Relaxed point defects in Zn2AlO2N (Cmc21)

Each is one defect in a periodic cell, named by the atoms that it adds and removes. Nearby atoms may have rearranged, and its site needn't be the most stable one. Unless it was free, the lattice is the bulk crystal's, which may come from another functional.

Fe in place of one Al atom (Al11FeN12O24Zn24, charge +1, atomic moments summing to 3.8 μB), relaxed in r2SCAN:
72
Lattice="-9.4628 0 0 -4.7314 8.2959 0 0 0 -10.3382" pbc="T T T"
Zn -7.919 0.975 -10.332
Zn -1.539 0.978 -10.328
O -6.198 1.811 -9.793
O -3.264 1.809 -9.792
O -10.934 4.584 -9.825
O -7.99 4.582 -9.822
O -12.738 7.352 -9.79
O -6.187 7.353 -9.793
N -9.459 2.044 -9.606
N -4.728 4.748 -9.604
N -9.46 7.508 -9.607
Fe -9.456 1.871 -7.786
Zn -11.022 4.585 -7.808
Zn -7.906 4.584 -7.807
Al -4.73 4.646 -7.771
Al -9.462 7.407 -7.773
Zn -6.208 1.801 -7.748
Zn -3.254 1.796 -7.75
Zn -12.681 7.297 -7.746
Zn -6.247 7.294 -7.748
O -7.92 0.927 -7.181
O -1.537 0.93 -7.194
O -6.203 3.739 -7.22
O -3.259 3.734 -7.224
O -10.921 6.481 -7.219
O -8.008 6.479 -7.221
N -9.467 3.573 -7.122
N -4.733 0.783 -7.012
N -4.733 6.324 -7.018
Al -4.73 0.869 -5.175
Zn -1.525 0.933 -5.153
Al -9.462 3.602 -5.201
Zn -6.22 3.717 -5.173
Zn -3.234 3.712 -5.174
Al -4.729 6.399 -5.179
Zn -10.962 6.494 -5.172
Zn -7.954 6.493 -5.174
Zn -7.928 0.934 -5.135
O -10.916 4.527 -4.697
O -8.006 4.525 -4.695
O -6.192 1.783 -4.617
O -3.264 1.776 -4.616
O -12.722 7.296 -4.615
O -6.198 7.3 -4.62
N -9.461 1.933 -4.458
N -4.725 4.719 -4.439
N -9.457 7.482 -4.438
Zn -6.238 1.797 -2.575
Zn -3.23 1.791 -2.576
Al -9.464 1.878 -2.614
Zn -10.984 4.56 -2.627
Zn -7.948 4.559 -2.628
Al -4.732 4.647 -2.604
Zn -12.689 7.32 -2.576
Zn -6.243 7.324 -2.577
Al -9.463 7.408 -2.604
O -3.261 3.739 -2.053
O -10.93 6.495 -2.052
O -7.997 6.492 -2.054
O -8.009 0.981 -2.013
O -1.456 0.984 -2.008
O -6.205 3.744 -2.05
N -9.467 3.568 -1.884
N -4.736 6.329 -1.851
N -4.736 0.794 -1.849
Al -9.462 3.74 -0.064
Al -4.732 0.893 -0.016
Zn -6.225 3.755 -0.018
Zn -3.234 3.754 -0.019
Al -4.731 6.427 -0.017
Zn -10.974 6.536 -0.019
Zn -7.949 6.536 -0.019

Fe in place of one Al atom (Al11FeN12O24Zn24, charge +3, atomic moments summing to 1.9 μB), relaxed in r2SCAN:
72
Lattice="-9.4628 0 0 -4.7314 8.2959 0 0 0 -10.3382" pbc="T T T"
O -6.208 1.804 -9.786
O -3.252 1.799 -9.784
O -10.93 4.557 -9.786
O -7.99 4.556 -9.789
O -12.737 7.349 -9.776
O -6.186 7.352 -9.782
N -4.726 4.745 -9.594
N -9.461 7.498 -9.609
N -9.459 1.994 -9.543
Zn -6.178 1.84 -7.775
Zn -3.289 1.835 -7.772
Fe -9.459 1.911 -7.822
Zn -11.066 4.608 -7.802
Zn -7.858 4.605 -7.807
Al -4.729 4.657 -7.764
Zn -12.679 7.277 -7.764
Zn -6.254 7.259 -7.777
Al -9.464 7.391 -7.783
O -8.018 1.044 -7.283
O -1.438 1.058 -7.279
O -6.203 3.74 -7.205
O -3.257 3.736 -7.207
O -10.927 6.479 -7.209
O -8.009 6.476 -7.212
N -9.467 3.493 -7.13
N -4.735 0.784 -7.023
N -4.734 6.351 -7.019
Al -4.732 0.866 -5.167
Al -4.731 6.416 -5.177
Zn -7.921 0.938 -5.089
Zn -1.536 0.939 -5.093
Al -9.462 3.607 -5.141
Zn -6.214 3.727 -5.143
Zn -3.242 3.722 -5.142
Zn -10.963 6.49 -5.139
Zn -7.958 6.49 -5.146
O -10.916 4.523 -4.695
O -8.007 4.522 -4.697
O -6.199 1.784 -4.643
O -3.261 1.777 -4.639
O -12.719 7.316 -4.635
O -6.206 7.32 -4.639
N -9.459 1.928 -4.461
N -4.726 4.739 -4.438
N -9.459 7.484 -4.438
Zn -6.223 1.804 -2.584
Zn -3.242 1.798 -2.583
Al -9.462 1.861 -2.608
Zn -10.99 4.553 -2.602
Zn -7.94 4.553 -2.605
Al -4.73 4.651 -2.603
Zn -12.682 7.304 -2.583
Zn -6.247 7.303 -2.584
Al -9.463 7.401 -2.602
O -3.261 3.734 -2.05
O -8.001 0.976 -2.02
O -1.46 0.977 -2.017
O -6.203 3.741 -2.049
O -10.929 6.483 -2.045
O -7.999 6.48 -2.048
N -4.735 0.791 -1.853
N -9.465 3.544 -1.862
N -4.734 6.334 -1.85
Al -9.46 3.762 -0.057
Zn -7.866 0.921 -0.047
Al -4.731 0.883 -0.024
Zn -1.588 0.925 -0.044
Zn -6.209 3.753 -0.032
Zn -3.245 3.751 -0.031
Al -4.729 6.419 -0.021
Zn -10.971 6.526 -0.025
Zn -7.953 6.527 -0.027

Fe in place of one Al atom (Al11FeN12O24Zn24, charge -3, atomic moments summing to 3.8 μB), relaxed in r2SCAN:
72
Lattice="-9.4628 0 0 -4.7314 8.2959 0 0 0 -10.3382" pbc="T T T"
O -6.184 1.783 -9.805
O -3.276 1.779 -9.803
N -9.457 1.959 -9.793
O -10.917 4.56 -9.826
O -8.008 4.558 -9.823
O -12.737 7.297 -9.801
O -6.186 7.303 -9.805
N -4.729 4.716 -9.609
N -9.46 7.497 -9.604
Fe -9.464 2.059 -7.879
Zn -10.998 4.566 -7.772
Zn -7.934 4.56 -7.771
Al -4.732 4.627 -7.776
Al -9.462 7.415 -7.768
Zn -6.273 1.77 -7.744
Zn -3.192 1.769 -7.743
Zn -12.706 7.323 -7.743
Zn -6.223 7.324 -7.742
O -7.897 0.866 -7.151
O -6.186 3.728 -7.212
O -3.278 3.724 -7.216
O -10.926 6.511 -7.218
O -8.001 6.506 -7.218
O -1.564 0.871 -7.149
N -4.732 0.796 -7.024
N -9.467 3.739 -6.955
N -4.732 6.288 -7.016
Al -4.731 0.88 -5.197
Zn -7.974 0.975 -5.2
Zn -1.486 0.974 -5.197
Al -9.464 3.678 -5.151
Zn -6.246 3.729 -5.176
Zn -3.213 3.725 -5.179
Al -4.73 6.391 -5.187
Zn -10.978 6.512 -5.186
Zn -7.942 6.51 -5.187
O -6.186 1.791 -4.626
O -3.278 1.787 -4.62
O -10.942 4.576 -4.605
O -7.985 4.571 -4.603
O -12.744 7.303 -4.616
O -6.18 7.305 -4.619
N -9.461 1.988 -4.431
N -4.728 4.717 -4.433
N -9.46 7.5 -4.441
Zn -6.245 1.785 -2.596
Zn -3.219 1.784 -2.592
Al -9.462 1.894 -2.602
Zn -11 4.581 -2.583
Zn -7.927 4.581 -2.583
Al -4.731 4.639 -2.604
Zn -12.692 7.322 -2.59
Zn -6.233 7.324 -2.591
Al -9.462 7.419 -2.611
O -7.999 0.967 -2.076
O -1.461 0.971 -2.074
O -6.184 3.73 -2.042
O -3.277 3.727 -2.044
O -10.921 6.522 -2.045
O -8 6.519 -2.046
N -4.732 0.794 -1.851
N -9.463 3.598 -1.907
N -4.731 6.313 -1.851
Al -9.462 3.659 -0.079
Zn -7.926 0.942 -0.015
Al -4.73 0.873 -0.017
Zn -1.529 0.945 -0.013
Zn -6.247 3.72 -0.001
Zn -3.212 3.718 -0.003
Al -4.731 6.392 -0.018
Zn -10.973 6.506 -0.002
Zn -7.947 6.507 -0.003

Fe in place of one Al atom (Al11FeN12O24Zn24, atomic moments summing to 4.7 μB), relaxed in r2SCAN:
72
Lattice="-9.4628 0 0 -4.7314 8.2959 0 0 0 -10.3382" pbc="T T T"
O -6.193 1.797 -9.806
O -3.265 1.793 -9.803
O -10.925 4.56 -9.813
O -7.997 4.557 -9.81
O -12.728 7.318 -9.801
O -6.194 7.323 -9.803
N -9.455 1.967 -9.69
N -4.727 4.732 -9.612
N -9.458 7.498 -9.61
Zn -6.216 1.798 -7.758
Zn -3.249 1.796 -7.757
Fe -9.461 1.88 -7.786
Zn -10.992 4.565 -7.771
Zn -7.94 4.563 -7.771
Al -4.732 4.648 -7.776
Zn -12.682 7.306 -7.751
Zn -6.249 7.307 -7.751
Al -9.462 7.408 -7.773
O -7.893 0.913 -7.185
O -1.567 0.918 -7.183
O -6.197 3.741 -7.219
O -3.269 3.737 -7.221
O -10.924 6.494 -7.217
O -8.004 6.491 -7.219
N -4.733 0.788 -7.019
N -9.468 3.628 -7.016
N -4.735 6.324 -7.024
Al -4.73 0.881 -5.185
Zn -7.944 0.968 -5.171
Zn -1.51 0.971 -5.17
Al -9.462 3.657 -5.175
Zn -6.233 3.735 -5.174
Zn -3.222 3.732 -5.175
Al -4.73 6.411 -5.187
Zn -10.967 6.505 -5.178
Zn -7.951 6.503 -5.179
O -6.189 1.796 -4.625
O -3.27 1.793 -4.622
O -10.932 4.56 -4.633
O -7.99 4.557 -4.63
O -12.728 7.314 -4.625
O -6.194 7.318 -4.628
N -9.457 1.967 -4.451
N -4.726 4.73 -4.443
N -9.458 7.494 -4.441
Zn -6.239 1.793 -2.587
Zn -3.23 1.791 -2.586
Al -9.463 1.882 -2.612
Zn -10.985 4.566 -2.592
Zn -7.948 4.563 -2.592
Al -4.732 4.647 -2.608
Zn -12.691 7.32 -2.588
Zn -6.241 7.323 -2.589
Al -9.463 7.411 -2.606
O -7.997 0.971 -2.058
O -1.467 0.975 -2.055
O -6.196 3.739 -2.047
O -3.27 3.736 -2.049
O -10.931 6.508 -2.046
O -7.997 6.503 -2.049
N -4.736 0.795 -1.855
N -9.468 3.573 -1.882
N -4.736 6.326 -1.856
Al -9.461 3.668 -0.051
Al -4.73 0.882 -0.021
Zn -7.929 0.955 -0.018
Zn -1.523 0.959 -0.017
Zn -6.233 3.74 -0.01
Zn -3.223 3.737 -0.01
Al -4.731 6.413 -0.021
Zn -10.967 6.509 -0.009
Zn -7.952 6.508 -0.009

Fe in place of one Al atom (Al11FeN12O24Zn24, charge +2, atomic moments summing to 2.9 μB), relaxed in r2SCAN:
72
Lattice="-9.4628 0 0 -4.7314 8.2959 0 0 0 -10.3382" pbc="T T T"
O -6.194 1.809 -9.801
O -3.255 1.8 -9.794
O -10.923 4.558 -9.794
O -7.985 4.562 -9.789
O -12.733 7.35 -9.781
O -6.187 7.346 -9.787
N -9.448 1.985 -9.575
N -4.719 4.749 -9.601
N -9.461 7.5 -9.612
Zn -6.173 1.841 -7.776
Zn -3.284 1.812 -7.761
Fe -9.47 1.893 -7.809
Zn -11.05 4.58 -7.795
Zn -7.889 4.586 -7.783
Al -4.729 4.668 -7.769
Zn -12.675 7.304 -7.757
Zn -6.261 7.301 -7.757
Al -9.468 7.398 -7.781
O -7.96 1.044 -7.273
O -1.527 0.995 -7.229
O -3.268 3.74 -7.212
O -6.196 3.756 -7.21
O -10.927 6.467 -7.218
O -8.016 6.474 -7.216
N -9.465 3.517 -7.106
N -4.748 0.778 -7.02
N -4.733 6.359 -7.024
Al -4.736 0.867 -5.178
Al -9.464 3.604 -5.155
Zn -6.218 3.73 -5.156
Zn -3.241 3.718 -5.157
Al -4.732 6.418 -5.182
Zn -10.965 6.49 -5.156
Zn -7.96 6.492 -5.16
Zn -1.541 0.943 -5.137
Zn -7.922 0.95 -5.122
O -10.917 4.526 -4.685
O -8.01 4.524 -4.681
O -6.197 1.789 -4.632
O -3.271 1.779 -4.627
O -12.72 7.32 -4.636
O -6.206 7.315 -4.633
N -9.464 1.926 -4.459
N -4.725 4.738 -4.442
N -9.463 7.482 -4.44
Zn -6.225 1.8 -2.582
Zn -3.234 1.79 -2.582
Al -9.461 1.859 -2.611
Zn -10.984 4.549 -2.6
Zn -7.943 4.551 -2.602
Al -4.728 4.652 -2.607
Zn -12.682 7.309 -2.585
Zn -6.247 7.307 -2.584
Al -9.464 7.4 -2.605
O -3.262 3.734 -2.053
O -7.999 0.974 -2.023
O -1.457 0.974 -2.014
O -6.199 3.743 -2.049
O -10.928 6.482 -2.048
O -8.001 6.481 -2.05
N -4.734 0.787 -1.856
N -9.463 3.542 -1.859
N -4.733 6.333 -1.853
Zn -7.879 0.944 -0.03
Al -4.726 0.884 -0.025
Zn -1.561 0.943 -0.019
Al -9.45 3.738 -0.044
Zn -3.236 3.748 -0.024
Zn -6.209 3.755 -0.023
Al -4.728 6.425 -0.02
Zn -10.971 6.525 -0.021
Zn -7.949 6.527 -0.02

Cu in place of one Al atom (Al11CuN12O24Zn24, charge -2), relaxed in r2SCAN:
72
Lattice="-9.4628 0 0 -4.7314 8.2959 0 0 0 -10.3382" pbc="T T T"
Zn -7.918 0.912 -10.299
Zn -1.543 0.911 -10.327
Zn -6.242 3.704 -10.333
Zn -3.21 3.705 -10.33
Zn -10.959 6.489 -10.33
Zn -7.96 6.48 -10.329
N -9.464 1.887 -9.856
O -6.176 1.776 -9.818
O -3.281 1.773 -9.818
O -7.993 4.542 -9.828
O -10.929 4.556 -9.831
O -12.719 7.259 -9.811
O -6.204 7.262 -9.817
N -4.727 4.702 -9.621
N -9.457 7.491 -9.609
Cu -9.509 2.278 -8.004
Zn -7.96 4.518 -7.756
Al -4.73 4.642 -7.783
Al -9.459 7.411 -7.765
Zn -6.264 1.777 -7.742
Zn -3.188 1.781 -7.745
Zn -10.968 4.534 -7.75
Zn -12.713 7.371 -7.736
Zn -6.217 7.363 -7.74
O -7.869 0.9 -7.175
O -1.583 0.896 -7.171
O -6.181 3.74 -7.215
O -3.281 3.74 -7.217
O -10.935 6.515 -7.226
O -7.991 6.503 -7.227
N -4.726 0.802 -7.034
N -4.732 6.305 -7.03
N -9.464 3.78 -6.86
Zn -8.008 1.006 -5.257
Zn -1.448 1.002 -5.25
Al -4.728 0.886 -5.205
Zn -6.249 3.731 -5.182
Zn -3.204 3.729 -5.182
Al -4.728 6.401 -5.197
Zn -10.97 6.508 -5.202
Zn -7.943 6.503 -5.204
Al -9.46 3.676 -5.09
O -6.187 1.796 -4.627
O -3.27 1.794 -4.623
O -10.954 4.583 -4.56
O -7.967 4.577 -4.554
O -12.735 7.305 -4.624
O -6.184 7.306 -4.627
N -9.457 1.975 -4.383
N -4.726 4.718 -4.444
N -9.455 7.497 -4.446
Zn -6.251 1.778 -2.607
Zn -3.223 1.781 -2.607
Al -9.463 1.875 -2.551
Zn -10.994 4.576 -2.558
Zn -7.94 4.569 -2.554
Al -4.732 4.635 -2.612
Zn -12.699 7.327 -2.607
Zn -6.232 7.323 -2.61
Al -9.462 7.411 -2.613
O -7.981 0.953 -2.061
O -1.488 0.954 -2.074
O -6.187 3.727 -2.039
O -3.278 3.726 -2.04
O -10.931 6.524 -2.04
O -7.996 6.517 -2.04
N -4.736 0.793 -1.864
N -9.47 3.594 -1.876
N -4.734 6.312 -1.862
Al -4.73 0.867 -0.027
Al -9.465 3.614 -0.03
Al -4.73 6.385 -0.024

Cu in place of one Al atom (Al11CuN12O24Zn24, atomic moments summing to 1.7 μB), relaxed in r2SCAN:
72
Lattice="-9.4628 0 0 -4.7314 8.2959 0 0 0 -10.3382" pbc="T T T"
Zn -1.51 0.969 -10.31
O -6.18 1.806 -9.81
O -3.262 1.795 -9.801
O -10.918 4.568 -9.815
O -7.978 4.573 -9.809
O -12.725 7.33 -9.801
O -6.188 7.325 -9.807
N -9.429 1.986 -9.686
N -4.713 4.737 -9.613
N -9.459 7.5 -9.611
Zn -6.225 1.815 -7.763
Cu -9.508 1.889 -7.786
Zn -10.998 4.556 -7.782
Zn -7.926 4.564 -7.768
Al -4.722 4.654 -7.778
Zn -12.699 7.346 -7.75
Al -9.472 7.406 -7.773
Zn -3.257 1.783 -7.748
Zn -6.254 7.311 -7.746
O -1.637 0.873 -7.154
O -7.913 0.968 -7.214
O -3.267 3.732 -7.223
O -6.187 3.751 -7.218
O -10.942 6.486 -7.227
O -8.019 6.485 -7.218
N -4.764 0.786 -7.017
N -9.455 3.635 -7.034
N -4.731 6.33 -7.026
Al -4.742 0.876 -5.183
Zn -7.962 0.974 -5.192
Zn -1.522 0.953 -5.185
Al -9.459 3.635 -5.176
Zn -6.228 3.731 -5.174
Zn -3.223 3.716 -5.178
Al -4.729 6.408 -5.188
Zn -10.971 6.5 -5.182
Zn -7.951 6.5 -5.181
O -6.203 1.792 -4.624
O -3.282 1.785 -4.613
O -10.927 4.549 -4.648
O -7.993 4.545 -4.634
O -12.728 7.319 -4.633
O -6.195 7.301 -4.616
N -9.473 1.952 -4.446
N -4.719 4.726 -4.444
N -9.462 7.486 -4.442
Zn -6.235 1.79 -2.588
Zn -3.22 1.782 -2.582
Al -9.461 1.874 -2.606
Zn -10.977 4.557 -2.599
Zn -7.94 4.558 -2.595
Al -4.723 4.644 -2.609
Zn -12.687 7.324 -2.595
Zn -6.236 7.323 -2.582
Al -9.461 7.406 -2.608
O -7.993 0.97 -2.05
O -3.261 3.731 -2.052
O -10.929 6.499 -2.052
O -7.995 6.498 -2.052
O -1.459 0.974 -2.022
O -6.189 3.738 -2.049
N -4.733 0.789 -1.855
N -9.461 3.566 -1.873
N -4.727 6.325 -1.858
Al -4.724 0.884 -0.021
Zn -7.915 0.967 -0.009
Al -9.442 3.693 -0.04
Zn -6.221 3.747 -0.012
Zn -3.214 3.736 -0.013
Al -4.723 6.417 -0.022
Zn -10.969 6.517 -0.014
Zn -7.946 6.519 -0.011

Cu in place of one Al atom (Al11CuN12O24Zn24, charge +2), relaxed in r2SCAN:
72
Lattice="-9.4628 0 0 -4.7314 8.2959 0 0 0 -10.3382" pbc="T T T"
Zn -7.911 0.986 -10.327
Zn -1.519 0.99 -10.298
O -6.191 1.821 -9.772
O -3.256 1.812 -9.769
O -10.923 4.598 -9.807
O -7.96 4.608 -9.8
O -12.737 7.368 -9.772
O -6.182 7.364 -9.776
N -9.436 2.071 -9.624
N -4.712 4.753 -9.597
N -9.463 7.516 -9.594
Cu -9.521 1.844 -7.771
Zn -6.225 1.828 -7.751
Zn -11.026 4.589 -7.805
Zn -7.905 4.584 -7.783
Al -4.726 4.648 -7.767
Al -9.47 7.386 -7.768
Zn -3.251 1.803 -7.746
Zn -12.689 7.319 -7.735
Zn -6.258 7.286 -7.738
O -7.914 0.966 -7.2
O -6.194 3.738 -7.202
O -3.256 3.727 -7.211
O -10.941 6.479 -7.2
O -8.015 6.482 -7.195
O -1.623 0.871 -7.137
N -9.459 3.597 -7.132
N -4.752 0.79 -7.003
N -4.73 6.33 -7.01
Al -9.461 3.59 -5.19
Zn -3.227 3.707 -5.152
Al -4.731 6.401 -5.163
Zn -7.94 0.937 -5.148
Al -4.74 0.865 -5.141
Zn -1.535 0.921 -5.126
Zn -6.22 3.725 -5.146
Zn -10.97 6.482 -5.136
Zn -7.956 6.481 -5.142
O -10.912 4.516 -4.679
O -8.008 4.51 -4.671
O -6.208 1.783 -4.622
O -3.269 1.771 -4.61
O -12.723 7.303 -4.617
O -6.203 7.287 -4.603
N -9.464 1.921 -4.445
N -4.715 4.717 -4.429
N -9.463 7.476 -4.426
Zn -6.237 1.799 -2.572
Zn -3.226 1.789 -2.568
Al -9.465 1.867 -2.593
Zn -10.989 4.559 -2.601
Zn -7.932 4.561 -2.601
Al -4.725 4.648 -2.591
Zn -12.689 7.321 -2.574
Zn -6.241 7.319 -2.564
Al -9.464 7.406 -2.59
O -8.002 0.981 -2.001
O -1.457 0.983 -1.977
O -6.197 3.741 -2.042
O -3.257 3.733 -2.045
O -10.931 6.492 -2.042
O -8 6.489 -2.042
N -9.462 3.564 -1.866
N -4.736 0.796 -1.842
N -4.732 6.331 -1.84
Al -4.727 0.898 -0.01
Al -9.433 3.781 -0.041
Zn -6.211 3.764 -0.015
Zn -3.221 3.76 -0.018
Al -4.726 6.436 -0.007
Zn -10.98 6.553 -0.016
Zn -7.94 6.555 -0.01

Cu in place of one Al atom (Al11CuN12O24Zn24, charge +4), loosely relaxed in r2SCAN:
72
Lattice="-9.4628 0 0 -4.7314 8.2959 0 0 0 -10.3382" pbc="T T T"
O -6.216 1.814 -9.826
O -3.247 1.808 -9.819
O -7.975 4.545 -9.821
O -10.946 4.554 -9.821
O -12.739 7.322 -9.789
O -6.182 7.32 -9.793
N -4.722 4.725 -9.601
N -9.456 7.491 -9.613
N -9.481 2.881 -7.938
Zn -11.302 4.788 -7.912
Zn -7.623 4.771 -7.912
Zn -6.163 1.817 -7.789
Zn -3.313 1.817 -7.782
Al -4.728 4.633 -7.768
Al -9.461 7.418 -7.768
Zn -12.648 7.27 -7.736
Zn -6.282 7.256 -7.742
Cu -9.475 1.1 -7.532
O -1.756 0.833 -7.196
O -7.726 0.857 -7.195
O -6.2 3.728 -7.217
O -3.253 3.726 -7.22
O -10.89 6.478 -7.195
O -8.036 6.463 -7.202
N -9.464 3.652 -7.051
N -4.741 0.781 -7.029
N -4.732 6.323 -7.047
Zn -7.898 0.941 -5.17
Al -4.734 0.87 -5.201
Zn -1.566 0.937 -5.166
Zn -6.21 3.71 -5.159
Zn -3.245 3.706 -5.158
Al -4.729 6.402 -5.2
Zn -10.966 6.518 -5.145
Zn -7.955 6.516 -5.147
Al -9.462 3.644 -4.981
O -10.934 4.543 -4.681
O -7.988 4.541 -4.68
O -12.728 7.304 -4.651
O -6.195 7.304 -4.654
O -6.188 1.792 -4.639
O -3.277 1.786 -4.637
N -9.464 1.917 -4.493
N -4.726 4.729 -4.461
N -9.458 7.493 -4.44
Zn -6.198 1.794 -2.65
Zn -12.7 7.263 -2.657
Zn -6.231 7.265 -2.657
Al -9.466 1.83 -2.64
Zn -3.274 1.789 -2.649
Zn -11.032 4.556 -2.635
Zn -7.896 4.553 -2.637
Al -4.73 4.644 -2.635
Al -9.464 7.4 -2.618
O -8 0.956 -2.075
O -1.468 0.957 -2.068
O -6.194 3.724 -2.075
O -3.269 3.718 -2.077
O -8 6.469 -2.055
O -10.928 6.473 -2.049
N -9.465 3.533 -1.91
N -4.734 6.317 -1.861
N -4.738 0.778 -1.843
Zn -7.606 0.727 -0.222
Zn -1.857 0.725 -0.216
Al -9.462 4.026 -0.208
Zn -6.171 3.733 -0.092
Zn -3.275 3.726 -0.09
Zn -10.97 6.556 -0.059
Zn -7.951 6.551 -0.066
Al -4.732 0.89 -0.022
Al -4.728 6.394 -0.037

Cu in place of one Al atom (Al11CuN12O24Zn24, charge -1, atomic moments summing to 0.9 μB), loosely relaxed in r2SCAN:
72
Lattice="-9.4628 0 0 -4.7314 8.2959 0 0 0 -10.3382" pbc="T T T"
Zn -7.933 0.981 -10.293
Zn -1.503 0.994 -10.314
O -6.178 1.813 -9.808
O -3.269 1.804 -9.805
O -10.932 4.587 -9.839
O -7.991 4.589 -9.835
O -12.729 7.322 -9.811
O -6.192 7.334 -9.809
N -9.441 2.023 -9.735
N -4.73 4.738 -9.617
N -9.46 7.511 -9.611
Cu -9.627 1.933 -7.852
Zn -7.959 4.541 -7.783
Zn -10.993 4.564 -7.783
Al -4.739 4.64 -7.781
Al -9.474 7.414 -7.769
Zn -6.28 1.778 -7.741
Zn -3.239 1.78 -7.742
Zn -12.71 7.341 -7.739
Zn -6.249 7.31 -7.738
O -7.882 0.876 -7.157
O -6.2 3.74 -7.224
O -3.28 3.733 -7.227
O -10.936 6.499 -7.224
O -8.018 6.487 -7.224
O -1.653 0.842 -7.101
N -4.754 0.796 -7.02
N -9.48 3.655 -7.034
N -4.741 6.305 -7.021
Al -4.743 0.888 -5.19
Zn -7.982 0.979 -5.22
Zn -1.503 0.97 -5.16
Al -9.471 3.642 -5.207
Zn -6.245 3.729 -5.186
Zn -3.227 3.728 -5.185
Al -4.737 6.403 -5.186
Zn -10.979 6.517 -5.194
Zn -7.959 6.512 -5.195
O -10.939 4.564 -4.651
O -6.199 1.799 -4.612
O -3.287 1.798 -4.607
O -8.001 4.56 -4.65
O -12.741 7.304 -4.611
O -6.199 7.299 -4.608
N -9.464 1.974 -4.427
N -4.734 4.721 -4.442
N -9.466 7.5 -4.443
Zn -6.256 1.796 -2.588
Zn -3.232 1.801 -2.584
Al -9.464 1.903 -2.592
Zn -10.991 4.588 -2.624
Zn -7.95 4.585 -2.624
Al -4.737 4.652 -2.609
Zn -12.707 7.35 -2.587
Zn -6.24 7.345 -2.583
Al -9.469 7.424 -2.61
O -3.27 3.749 -2.052
O -6.205 3.75 -2.052
O -10.941 6.527 -2.055
O -8 6.523 -2.054
O -8.004 0.986 -2.036
O -1.472 0.992 -2.042
N -4.741 0.806 -1.854
N -9.472 3.613 -1.905
N -4.741 6.331 -1.857
Al -9.46 3.701 -0.071
Al -4.729 0.895 -0.018
Zn -6.242 3.745 -0.01
Zn -3.218 3.745 -0.008
Al -4.731 6.422 -0.021
Zn -10.972 6.528 -0.013
Zn -7.949 6.529 -0.008

Cu in place of one Al atom (Al11CuN12O24Zn24, charge +1, atomic moments summing to 2.6 μB), relaxed in r2SCAN:
72
Lattice="-9.4628 0 0 -4.7314 8.2959 0 0 0 -10.3382" pbc="T T T"
O -6.195 1.8 -9.799
O -3.267 1.796 -9.796
O -10.932 4.565 -9.798
O -7.993 4.563 -9.796
O -12.731 7.327 -9.793
O -6.194 7.332 -9.797
N -9.459 1.968 -9.694
N -4.728 4.738 -9.607
N -9.461 7.499 -9.611
Zn -6.21 1.815 -7.765
Zn -3.255 1.812 -7.765
Cu -9.458 1.899 -7.799
Zn -11.017 4.57 -7.776
Zn -7.912 4.571 -7.773
Al -4.732 4.658 -7.774
Zn -12.685 7.314 -7.752
Zn -6.245 7.321 -7.755
Al -9.462 7.393 -7.781
O -7.894 0.949 -7.214
O -1.564 0.963 -7.211
O -6.193 3.739 -7.215
O -3.27 3.737 -7.218
O -10.926 6.483 -7.216
O -8.003 6.486 -7.218
N -4.733 0.786 -7.02
N -9.465 3.627 -7.034
N -4.736 6.338 -7.024
Al -4.73 0.875 -5.171
Zn -7.94 0.958 -5.176
Zn -1.511 0.963 -5.175
Al -9.461 3.636 -5.153
Zn -6.225 3.731 -5.163
Zn -3.228 3.727 -5.165
Al -4.73 6.413 -5.185
Zn -10.969 6.498 -5.163
Zn -7.947 6.498 -5.17
O -6.193 1.789 -4.633
O -3.264 1.785 -4.629
O -10.926 4.546 -4.642
O -7.994 4.545 -4.64
O -12.724 7.316 -4.63
O -6.196 7.322 -4.633
N -9.455 1.947 -4.455
N -4.725 4.732 -4.441
N -9.457 7.486 -4.443
Zn -6.238 1.79 -2.588
Zn -3.23 1.787 -2.587
Al -9.463 1.867 -2.612
Zn -10.989 4.556 -2.587
Zn -7.943 4.554 -2.588
Al -4.731 4.646 -2.605
Zn -12.689 7.314 -2.588
Zn -6.243 7.315 -2.59
Al -9.463 7.403 -2.607
O -7.999 0.968 -2.042
O -1.465 0.971 -2.039
O -6.197 3.734 -2.047
O -3.268 3.73 -2.049
O -10.929 6.494 -2.049
O -7.999 6.491 -2.05
N -4.736 0.789 -1.858
N -9.467 3.555 -1.865
N -4.736 6.327 -1.855
Zn -7.914 0.946 -0.018
Al -4.732 0.883 -0.025
Zn -1.545 0.95 -0.018
Al -9.462 3.708 -0.037
Zn -6.227 3.746 -0.016
Zn -3.233 3.743 -0.015
Al -4.732 6.416 -0.021
Zn -10.973 6.519 -0.016
Zn -7.949 6.518 -0.015
